Relaxed structures: R-3m RbTbSe2(10-11) on I-42d AgAlS2(110)

4 cells of RbTbSe2(10-11) on 3 of AgAlS2(110), with [1-210] along [1-10]; the film is strained by −3.6% and −4.2% in the plane and +2.0% along its normal. The learned potential PET-MAD placed the film on the substrate, for up to three pairs of terminations. DFT then relaxed up to 6 Å on each side of the interface, with the rest of the substrate held and the rest of the film rigid, and the same atoms of each slab alone.

The interface (27 Ag, 27 Al, 20 Rb, 54 S, 40 Se and 20 Tb atoms), relaxed in r2SCAN+rVV10:
188
Lattice="4.9854 6.348 0 -14.6172 6.348 0 0 0 50.4" pbc="T T F"
S -8.43 3.828 6.86
S -1.895 3.828 6.86
S -9.979 10.176 6.86
S -12.161 7.224 7.524
S -5.627 7.224 7.524
S 0.907 7.224 7.524
Ag -7.832 5.989 7.841
Ag -1.298 5.989 7.841
Ag -9.381 12.337 7.841
Al -3.567 2.999 7.903
Al -11.649 9.347 7.903
Al -5.115 9.347 7.903
Ag -1.02 3.275 9.16
S -5.014 4.042 9.242
S 1.521 4.042 9.242
Ag -9.103 9.623 9.16
Ag -2.569 9.623 9.16
S -6.562 10.39 9.242
Al -11.34 6.293 9.381
Al -4.806 6.293 9.381
Al 1.729 6.293 9.381
S -1.146 0.724 9.631
S -9.229 7.072 9.631
S -2.695 7.072 9.631
S -12.458 6.973 11.239
S -5.924 6.973 11.239
S 0.61 6.973 11.239
Ag -4.029 3.14 11.434
Al -14.612 6.349 11.424
Al -8.078 6.349 11.424
Al -1.544 6.349 11.424
Ag -12.112 9.488 11.434
Ag -5.578 9.488 11.434
S -8.195 4.096 11.558
S -1.661 4.096 11.558
S -9.743 10.443 11.558
S -0.9 0.933 13.255
S -8.983 7.281 13.255
S -2.449 7.281 13.255
Al -7.309 3.174 13.433
Al -0.774 3.174 13.433
Ag -11.35 6.348 13.433
Ag -4.816 6.348 13.433
Ag 1.718 6.348 13.433
Al -8.857 9.522 13.433
S -5.162 3.828 13.611
S 1.372 3.828 13.611
S -6.71 10.176 13.611
S -8.429 3.828 15.273
S -1.895 3.828 15.273
S -9.978 10.176 15.273
Ag 0 0 15.451
Al -4.042 3.174 15.451
Al 2.493 3.174 15.451
Ag -8.083 6.348 15.451
Ag -1.549 6.348 15.451
Al -5.59 9.522 15.451
S -12.251 7.281 15.629
S -5.716 7.281 15.629
S 0.818 7.281 15.629
S -4.942 4.107 17.291
S 1.592 4.107 17.291
S -6.491 10.455 17.291
Ag -7.309 3.174 17.469
Ag -0.774 3.174 17.469
Al -11.35 6.348 17.469
Al -4.816 6.348 17.469
Al 1.718 6.348 17.469
Ag -8.857 9.522 17.469
S -1.12 0.654 17.647
S -9.203 7.002 17.647
S -2.669 7.002 17.647
S -12.589 7.085 19.243
S 0.613 7.046 19.334
Ag -5.335 9.388 19.284
Al -8.016 6.342 19.399
S -5.859 6.95 19.365
Ag -3.897 3.268 19.533
Al -1.545 6.366 19.545
Ag 2.301 3.284 19.614
S -8.1 4.124 19.561
Al 4.89 6.373 19.563
S -9.922 10.488 19.669
S -1.456 4.096 19.833
S -9.246 7.234 21.035
S -6.847 10.198 21.169
Al -7.121 3.381 21.44
S -2.333 7.47 21.375
Al -8.931 9.421 21.403
Ag -11.73 6.413 21.499
S -0.879 0.873 21.572
S -5.034 4.315 21.627
Ag 1.521 7.438 21.636
Al -0.581 3.173 21.781
Ag -4.755 6.97 22.046
S 1.658 3.302 22.091
Ag -7.495 6.897 22.706
S -8.476 4.289 22.933
Al -5.665 10.086 23.06
Ag -9.174 12.347 23.435
Al -3.842 3.857 23.516
S -1.608 4.298 23.48
S -9.753 9.488 23.521
Al -11.701 8.344 23.566
Ag -1.603 6.951 23.826
S -11.45 5.908 24
S -5.895 8.124 24.049
S 0.863 8.068 23.996
Rb 1.696 5.282 24.632
Se -4.642 5.116 25.379
Rb -7.793 5.477 25.532
Se -2.517 8.401 25.83
Se -12.455 8.719 25.795
Se -9.938 12.059 25.971
Tb -4.848 2.55 26.634
Tb -12.302 6.035 26.753
Tb -9.808 9.368 26.768
Tb -2.39 5.871 26.911
Se -7.17 9.718 27.619
Se 0.241 6.322 27.726
Se -9.686 6.647 27.732
Se -2.328 3.222 27.783
Rb -6.396 6.65 28.432
Rb -4.009 9.752 28.452
Rb 0.784 3.303 28.578
Rb 3.33 6.59 28.678
Se -5.801 3.457 29.314
Se -3.308 6.649 29.437
Se -10.626 9.85 29.428
Se -13.086 6.645 29.465
Tb -3.197 3.961 30.385
Tb -10.489 7.171 30.416
Tb -0.67 7.162 30.405
Tb -7.984 10.335 30.39
Se -0.57 4.5 31.398
Se -7.878 7.674 31.398
Se 1.923 7.674 31.398
Se -5.386 10.848 31.398
Rb 0.089 1.426 32.237
Rb -7.219 4.6 32.237
Rb 2.582 4.6 32.237
Rb -4.727 7.774 32.237
Se -4.066 4.698 33.073
Se -11.374 7.872 33.073
Se -1.573 7.872 33.073
Se -8.882 11.046 33.073
Tb -3.978 2.051 34.075
Tb -11.287 5.225 34.075
Tb -1.485 5.225 34.075
Tb -8.794 8.399 34.075
Se -1.395 2.582 35.079
Se -8.703 5.756 35.079
Se 1.098 5.756 35.079
Se -6.211 8.93 35.079
Rb 1.757 2.682 35.918
Rb -5.551 5.856 35.918
Rb 4.25 5.856 35.918
Rb -3.059 9.03 35.918
Se -4.891 2.78 36.754
Se -12.199 5.954 36.754
Se -2.398 5.954 36.754
Se -9.706 9.128 36.754
Tb -2.299 3.305 37.753
Tb -9.62 6.49 37.756
Tb 0.182 6.49 37.756
Tb -7.115 9.653 37.753
Se 0.374 3.787 38.639
Se -6.955 6.952 38.643
Se 2.846 6.952 38.643
Se -4.442 10.135 38.639
Rb -13.598 7.011 39.714
Rb -3.797 7.011 39.714
Rb -6.264 3.904 39.763
Rb -11.08 10.252 39.763
Se -3.092 3.92 40.456
Se -10.425 7.138 40.504
Se -0.624 7.138 40.504
Se -7.907 10.268 40.456
Tb -0.404 4.369 41.235
Tb -5.22 10.717 41.235
Tb -7.674 7.546 41.261
Tb 2.128 7.546 41.261
Se -0.492 1.904 42.467
Se -7.892 5.119 42.544
Se 1.909 5.119 42.544
Se -5.308 8.252 42.467
Rb -11.998 8.391 43.517
Rb -2.196 8.391 43.517

The strained slab of R-3m RbTbSe2(10-11) alone (20 Rb, 40 Se and 20 Tb atoms), relaxed in r2SCAN+rVV10:
80
Lattice="4.9854 6.348 0 -14.6172 6.348 0 0 0 32" pbc="T T F"
Rb -8.096 5.285 6.562
Rb 1.705 5.289 6.564
Se -12.22 8.566 7.532
Se -2.413 8.561 7.526
Se -4.989 5.433 7.607
Se -9.803 11.78 7.604
Tb -5.08 2.963 8.845
Tb -12.422 6.133 8.83
Tb -2.62 6.132 8.83
Tb -9.896 9.312 8.845
Se -2.386 3.409 9.615
Se -9.668 6.54 9.563
Se 0.134 6.54 9.565
Se -7.203 9.757 9.615
Rb 0.779 3.43 10.319
Rb -4.036 9.778 10.312
Rb -6.501 6.672 10.369
Rb 3.301 6.671 10.366
Se -5.867 3.55 11.433
Se -13.153 6.734 11.434
Se -3.352 6.734 11.433
Se -10.682 9.898 11.433
Tb -3.186 4.023 12.329
Tb -10.483 7.189 12.33
Tb -0.682 7.189 12.33
Tb -8.001 10.371 12.329
Se -3.081 1.373 13.325
Se -10.389 4.547 13.325
Se -0.588 4.547 13.325
Se -7.897 7.721 13.325
Rb 0.071 1.473 14.163
Rb -7.238 4.647 14.163
Rb 2.564 4.647 14.163
Rb -4.745 7.821 14.163
Se -4.084 4.744 14.999
Se -11.393 7.918 14.999
Se -1.591 7.918 14.999
Se -8.9 11.092 14.999
Tb -3.996 2.097 16.002
Tb -11.305 5.271 16.002
Tb -1.503 5.271 16.002
Tb -8.812 8.445 16.002
Se -1.413 2.629 17.006
Se -8.722 5.803 17.006
Se 1.08 5.803 17.006
Se -6.229 8.977 17.006
Rb 1.739 2.729 17.844
Rb -5.57 5.903 17.844
Rb 4.231 5.903 17.844
Rb -3.077 9.077 17.844
Se -4.909 2.826 18.68
Se -12.217 6 18.68
Se -2.416 6 18.68
Se -9.725 9.174 18.68
Tb -2.317 3.351 19.679
Tb -9.638 6.537 19.683
Tb 0.163 6.537 19.683
Tb -7.133 9.699 19.679
Se 0.356 3.834 20.565
Se -6.973 6.998 20.569
Se 2.828 6.999 20.569
Se -4.46 10.182 20.565
Rb -13.616 7.057 21.641
Rb -3.815 7.057 21.641
Rb -6.282 3.951 21.689
Rb -11.098 10.299 21.689
Se -3.11 3.966 22.382
Se -10.444 7.185 22.43
Se -0.642 7.185 22.43
Se -7.926 10.314 22.382
Tb -0.422 4.416 23.161
Tb -7.692 7.592 23.187
Tb 2.109 7.592 23.187
Tb -5.238 10.764 23.161
Se -0.511 1.951 24.393
Se -5.327 8.299 24.393
Se -7.91 5.165 24.471
Se 1.891 5.165 24.471
Rb -12.016 8.438 25.443
Rb -2.215 8.438 25.443
